Relaxed crystal structures

BaAl(BO3)F2 (P63/m), relaxed in r2SCAN:
{"group": "P6_3/m", "cell": {"a": 4.887, "c": 9.372}, "sites": [["Ba", "2b", 0, 0, 0], ["Al", "2c", "1/3", "2/3", 0.25], ["B", "2d", "2/3", "1/3", 0.25], ["O", "6h", 0.3829, 0.0555, 0.25], ["F", "4f", "1/3", "2/3", 0.0538]]}

AlSbO4 (P-421m), relaxed in r2SCAN:
{"group": "P-42_1m", "cell": {"a": 4.539, "c": 5.956}, "sites": [["Al", "2c", 0, 0.5, 0.1183], ["Sb", "2c", 0, 0.5, 0.6373], ["O", "4e", 0.3003, 0.8003, 0.1178], ["O", "4e", 0.3105, 0.8105, 0.629]]}

AlSi4C4N (P3m1), relaxed in r2SCAN:
{"group": "P3m1", "cell": {"a": 3.082, "c": 12.602}, "sites": [["Al", "1a", 0, 0, 0], ["C", "1a", 0, 0, 0.156], ["Si", "1b", "1/3", "2/3", 0.2037], ["C", "1b", "1/3", "2/3", 0.3553], ["Si", "1c", "2/3", "1/3", 0.4034], ["C", "1c", "2/3", "1/3", 0.555], ["Si", "1a", 0, 0, 0.6031], ["C", "1a", 0, 0, 0.7548], ["Si", "1b", "1/3", "2/3", 0.8027], ["N", "1b", "1/3", "2/3", 0.9436]]}

Be3Al2C3 (R3m), relaxed in r2SCAN:
{"group": "R3m", "cell": {"a": 3.132, "c": 23.435}, "sites": [["C", "3a", 0, 0, 0], ["Al", "3a", 0, 0, 0.7285], ["C", "3a", 0, 0, 0.4444], ["Be", "3a", 0, 0, 0.1335], ["Be", "3a", 0, 0, 0.5204], ["C", "3a", 0, 0, 0.218], ["Be", "3a", 0, 0, 0.9061], ["Al", "3a", 0, 0, 0.3067]]}
